Relaxed structures: Fm-3m MgO(100) on Pm-3m SrZrO3(110)

8 cells of MgO(100) on 3 of SrZrO3(110), with [011] along [1-10]; the film is strained by +4.9% and −1.1% in the plane and −0.9% along its normal. The learned potential PET-MAD placed the film on the substrate, for up to three pairs of terminations. DFT then relaxed up to 6 Å on each side of the interface, with the rest of the substrate held and the rest of the film rigid, and the same atoms of each slab alone.

The interface (72 Mg, 135 O, 21 Sr and 21 Zr atoms), relaxed in r2SCAN+rVV10:
249
Lattice="0 5.8546 0 -12.4195 0 0 0 0 51.2" pbc="T T F"
O -10.345 4.827 6.58
O -6.205 4.827 6.58
O -2.065 4.827 6.58
O -12.417 2.68 7.288
O -8.277 2.68 7.288
O -4.138 2.68 7.288
Sr -12.418 0.119 7.437
Sr -8.278 0.119 7.437
Sr -4.138 0.119 7.437
Zr -10.348 3.133 7.492
Zr -6.208 3.133 7.492
Zr -2.068 3.133 7.492
O -10.348 1.164 8.651
O -6.208 1.164 8.651
O -2.068 1.164 8.651
O -10.351 4.005 9.252
O -6.211 4.005 9.252
O -2.071 4.005 9.252
Zr -10.349 0.033 10.329
Zr -6.21 0.033 10.329
Zr -2.07 0.033 10.329
O -8.279 5.761 10.37
O -4.139 5.761 10.37
O 0.001 5.761 10.37
Sr -8.28 3.079 10.535
Sr -4.14 3.079 10.535
Sr 0 3.079 10.535
O -10.35 1.464 11.845
O -6.21 1.464 11.845
O -2.07 1.464 11.845
O -10.35 4.391 11.845
O -6.21 4.391 11.845
O -2.07 4.391 11.845
Sr -8.28 0 13.309
Sr -4.14 0 13.309
Sr 0 0 13.309
Zr -10.35 2.927 13.309
O -8.28 2.927 13.309
Zr -6.21 2.927 13.309
O -4.14 2.927 13.309
Zr -2.07 2.927 13.309
O 0 2.927 13.309
O -10.35 1.464 14.772
O -6.21 1.464 14.772
O -2.07 1.464 14.772
O -10.35 4.391 14.772
O -6.21 4.391 14.772
O -2.07 4.391 14.772
Zr -10.35 0 16.236
O -8.28 0 16.236
Zr -6.21 0 16.236
O -4.14 0 16.236
Zr -2.07 0 16.236
O 0 0 16.236
Sr -8.28 2.927 16.236
Sr -4.14 2.927 16.236
Sr 0 2.927 16.236
O -10.35 1.464 17.7
O -6.21 1.464 17.7
O -2.07 1.464 17.7
O -10.35 4.391 17.7
O -6.21 4.391 17.7
O -2.07 4.391 17.7
Sr -8.28 0 19.163
Sr -4.14 0 19.163
Sr 0 0 19.163
Zr -10.35 2.927 19.163
O -8.28 2.927 19.163
Zr -6.21 2.927 19.163
O -4.14 2.927 19.163
Zr -2.07 2.927 19.163
O 0 2.927 19.163
O -10.35 1.464 20.627
O -6.21 1.464 20.627
O -2.07 1.464 20.627
O -10.35 4.391 20.627
O -6.21 4.391 20.627
O -2.07 4.391 20.627
O 0 0.058 21.938
Sr -0.001 2.97 21.885
Sr -8.335 3.06 21.99
Sr -4.086 3.062 21.991
Zr -10.378 0.02 22.138
Zr -6.21 0.021 22.108
Zr -2.042 0.021 22.138
O -8.295 5.756 22.144
O -4.124 5.754 22.145
O -6.211 3.987 23.146
O -10.583 4.037 23.249
O -1.836 4.037 23.249
O -6.209 1.128 23.818
O -10.446 1.175 23.821
O -1.974 1.176 23.82
Zr -6.211 3.084 24.847
O -8.304 2.706 24.855
O -4.116 2.707 24.854
Sr 0 0.147 25.033
Zr -10.376 3.105 24.972
Zr -2.045 3.106 24.973
Sr -8.205 0.168 25.053
Sr -4.215 0.168 25.053
O 0 2.663 25.357
O -6.21 4.756 25.834
O -10.095 4.798 25.868
O -2.324 4.798 25.869
Mg -6.21 4.706 27.846
O -7.825 0.38 27.867
O -4.596 0.38 27.867
Mg -9.425 4.727 27.873
Mg -2.997 4.728 27.874
O -10.944 0.38 28.032
O -1.477 0.379 28.032
O -10.875 3.215 28.028
O -7.769 3.229 28.001
O -4.652 3.228 28.001
O -1.546 3.216 28.028
Mg -9.315 1.812 28.123
Mg -6.211 1.807 28.102
Mg -3.106 1.812 28.123
Mg -0.001 1.829 28.078
Mg -0.001 4.711 28.114
O -6.21 4.747 30.037
Mg -10.874 0.34 30.109
Mg -7.773 0.312 30.063
Mg -4.648 0.313 30.063
Mg -1.547 0.34 30.109
O -9.308 1.794 30.122
O -6.21 1.781 30.092
O -3.113 1.794 30.123
O 0 1.813 30.143
Mg -10.856 3.263 30.12
Mg -7.764 3.292 30.065
Mg -4.658 3.292 30.065
Mg -1.565 3.264 30.12
O -9.324 4.736 30.065
O -3.096 4.736 30.065
O -0.001 4.718 30.124
O -10.865 0.335 32.178
O -7.76 0.332 32.163
O -4.66 0.332 32.163
O -1.556 0.335 32.178
Mg -9.304 1.8 32.176
Mg -6.211 1.799 32.159
Mg -3.117 1.8 32.176
Mg -0.001 1.802 32.183
O -10.858 3.268 32.181
O -7.756 3.271 32.157
O -4.664 3.271 32.158
O -1.562 3.268 32.181
Mg -9.311 4.731 32.168
Mg -6.21 4.732 32.16
Mg -3.11 4.731 32.168
Mg -0.001 4.728 32.184
Mg -10.868 0.338 34.247
Mg -7.763 0.338 34.247
Mg -4.658 0.338 34.247
Mg -1.553 0.338 34.247
O -9.315 1.802 34.247
O -6.21 1.802 34.247
O -3.105 1.802 34.247
O -0.001 1.802 34.247
Mg -10.868 3.266 34.247
Mg -7.763 3.266 34.247
Mg -4.658 3.266 34.247
Mg -1.553 3.266 34.247
O -9.315 4.729 34.247
O -6.21 4.729 34.247
O -3.105 4.729 34.247
O -0.001 4.729 34.247
O -10.868 0.338 36.32
O -7.763 0.338 36.32
O -4.658 0.338 36.32
O -1.553 0.338 36.32
Mg -9.315 1.802 36.32
Mg -6.21 1.802 36.32
Mg -3.105 1.802 36.32
Mg -0.001 1.802 36.32
O -10.868 3.266 36.32
O -7.763 3.266 36.32
O -4.658 3.266 36.32
O -1.553 3.266 36.32
Mg -9.315 4.729 36.32
Mg -6.21 4.729 36.32
Mg -3.105 4.729 36.32
Mg -0.001 4.729 36.32
Mg -10.868 0.338 38.394
Mg -7.763 0.338 38.394
Mg -4.658 0.338 38.394
Mg -1.553 0.338 38.394
O -9.315 1.802 38.394
O -6.21 1.802 38.394
O -3.105 1.802 38.394
O -0.001 1.802 38.394
Mg -10.868 3.266 38.394
Mg -7.763 3.266 38.394
Mg -4.658 3.266 38.394
Mg -1.553 3.266 38.394
O -9.315 4.729 38.394
O -6.21 4.729 38.394
O -3.105 4.729 38.394
O -0.001 4.729 38.394
O -10.869 0.338 40.454
O -7.764 0.338 40.454
O -4.66 0.338 40.454
O -1.555 0.338 40.454
Mg -9.318 1.802 40.469
Mg -6.214 1.802 40.469
Mg -3.109 1.802 40.469
Mg -0.004 1.802 40.469
O -10.869 3.265 40.454
O -7.764 3.265 40.454
O -4.66 3.265 40.454
O -1.555 3.265 40.454
Mg -9.318 4.729 40.469
Mg -6.214 4.729 40.469
Mg -3.109 4.729 40.469
Mg -0.004 4.729 40.469
Mg -10.87 0.339 42.543
Mg -7.765 0.339 42.543
Mg -4.66 0.339 42.543
Mg -1.555 0.339 42.543
O -9.318 1.802 42.525
O -6.213 1.802 42.525
O -3.108 1.802 42.525
O -0.003 1.802 42.525
Mg -10.87 3.266 42.543
Mg -7.765 3.266 42.543
Mg -4.66 3.266 42.543
Mg -1.555 3.266 42.543
O -9.318 4.729 42.525
O -6.213 4.729 42.525
O -3.108 4.729 42.525
O -0.003 4.729 42.525
O -10.869 0.338 44.629
O -7.764 0.338 44.629
O -4.659 0.338 44.629
O -1.554 0.338 44.629
Mg -9.317 1.802 44.607
Mg -6.212 1.802 44.607
Mg -3.108 1.802 44.607
Mg -0.003 1.802 44.607
O -10.869 3.266 44.629
O -7.764 3.266 44.629
O -4.659 3.266 44.629
O -1.554 3.266 44.629
Mg -9.317 4.729 44.607
Mg -6.212 4.729 44.607
Mg -3.108 4.729 44.607
Mg -0.003 4.729 44.607

The strained slab of Fm-3m MgO(100) alone (72 Mg and 72 O atoms), relaxed in r2SCAN+rVV10:
144
Lattice="0 5.8546 0 -12.4195 0 0 0 0 30.24" pbc="T T F"
O -10.866 0.344 6.794
O -7.761 0.344 6.794
O -4.657 0.344 6.794
O -1.552 0.344 6.794
Mg -9.314 1.808 6.837
Mg -6.209 1.808 6.837
Mg -3.104 1.808 6.837
Mg 0.001 1.808 6.837
O -10.866 3.271 6.794
O -7.761 3.271 6.794
O -4.657 3.271 6.794
O -1.552 3.271 6.794
Mg -9.314 4.735 6.837
Mg -6.209 4.735 6.837
Mg -3.104 4.735 6.837
Mg 0.001 4.735 6.837
Mg -10.866 0.344 8.89
Mg -7.761 0.344 8.89
Mg -4.656 0.344 8.89
Mg -1.552 0.344 8.89
O -9.314 1.808 8.898
O -6.209 1.808 8.898
O -3.104 1.808 8.898
O 0.001 1.808 8.898
Mg -10.866 3.271 8.89
Mg -7.761 3.271 8.89
Mg -4.656 3.271 8.89
Mg -1.552 3.271 8.89
O -9.314 4.735 8.898
O -6.209 4.735 8.898
O -3.104 4.735 8.898
O 0.001 4.735 8.898
O -10.866 0.344 10.97
O -7.761 0.344 10.97
O -4.656 0.344 10.97
O -1.551 0.344 10.97
Mg -9.314 1.808 10.971
Mg -6.209 1.808 10.971
Mg -3.104 1.808 10.971
Mg 0.001 1.808 10.971
O -10.866 3.271 10.97
O -7.761 3.271 10.97
O -4.656 3.271 10.97
O -1.551 3.271 10.97
Mg -9.314 4.735 10.971
Mg -6.209 4.735 10.971
Mg -3.104 4.735 10.971
Mg 0.001 4.735 10.971
Mg -10.866 0.344 13.047
Mg -7.761 0.344 13.047
Mg -4.656 0.344 13.047
Mg -1.551 0.344 13.047
O -9.313 1.808 13.047
O -6.209 1.808 13.047
O -3.104 1.808 13.047
O 0.001 1.808 13.047
Mg -10.866 3.271 13.047
Mg -7.761 3.271 13.047
Mg -4.656 3.271 13.047
Mg -1.551 3.271 13.047
O -9.313 4.735 13.047
O -6.209 4.735 13.047
O -3.104 4.735 13.047
O 0.001 4.735 13.047
O -10.866 0.344 15.12
O -7.761 0.344 15.12
O -4.656 0.344 15.12
O -1.551 0.344 15.12
Mg -9.313 1.808 15.12
Mg -6.209 1.808 15.12
Mg -3.104 1.808 15.12
Mg 0.001 1.808 15.12
O -10.866 3.271 15.12
O -7.761 3.271 15.12
O -4.656 3.271 15.12
O -1.551 3.271 15.12
Mg -9.313 4.735 15.12
Mg -6.209 4.735 15.12
Mg -3.104 4.735 15.12
Mg 0.001 4.735 15.12
Mg -10.866 0.344 17.194
Mg -7.761 0.344 17.194
Mg -4.656 0.344 17.194
Mg -1.551 0.344 17.194
O -9.313 1.808 17.194
O -6.209 1.808 17.194
O -3.104 1.808 17.194
O 0.001 1.808 17.194
Mg -10.866 3.271 17.194
Mg -7.761 3.271 17.194
Mg -4.656 3.271 17.194
Mg -1.551 3.271 17.194
O -9.313 4.735 17.194
O -6.209 4.735 17.194
O -3.104 4.735 17.194
O 0.001 4.735 17.194
O -10.868 0.343 19.254
O -7.763 0.343 19.254
O -4.658 0.343 19.254
O -1.553 0.343 19.254
Mg -9.317 1.807 19.269
Mg -6.212 1.807 19.269
Mg -3.107 1.807 19.269
Mg -0.002 1.807 19.269
O -10.868 3.271 19.254
O -7.763 3.271 19.254
O -4.658 3.271 19.254
O -1.553 3.271 19.254
Mg -9.317 4.734 19.269
Mg -6.212 4.734 19.269
Mg -3.107 4.734 19.269
Mg -0.002 4.734 19.269
Mg -10.868 0.344 21.343
Mg -7.763 0.344 21.343
Mg -4.658 0.344 21.343
Mg -1.553 0.344 21.343
O -9.316 1.807 21.325
O -6.211 1.807 21.325
O -3.106 1.807 21.325
O -0.001 1.807 21.325
Mg -10.868 3.272 21.343
Mg -7.763 3.272 21.343
Mg -4.658 3.272 21.343
Mg -1.553 3.272 21.343
O -9.316 4.734 21.325
O -6.211 4.734 21.325
O -3.106 4.734 21.325
O -0.001 4.734 21.325
O -10.867 0.344 23.429
O -7.762 0.344 23.429
O -4.658 0.344 23.429
O -1.553 0.344 23.429
Mg -9.316 1.808 23.407
Mg -6.211 1.808 23.407
Mg -3.106 1.808 23.407
Mg -0.001 1.808 23.407
O -10.867 3.271 23.429
O -7.762 3.271 23.429
O -4.658 3.271 23.429
O -1.553 3.271 23.429
Mg -9.316 4.735 23.407
Mg -6.211 4.735 23.407
Mg -3.106 4.735 23.407
Mg -0.001 4.735 23.407
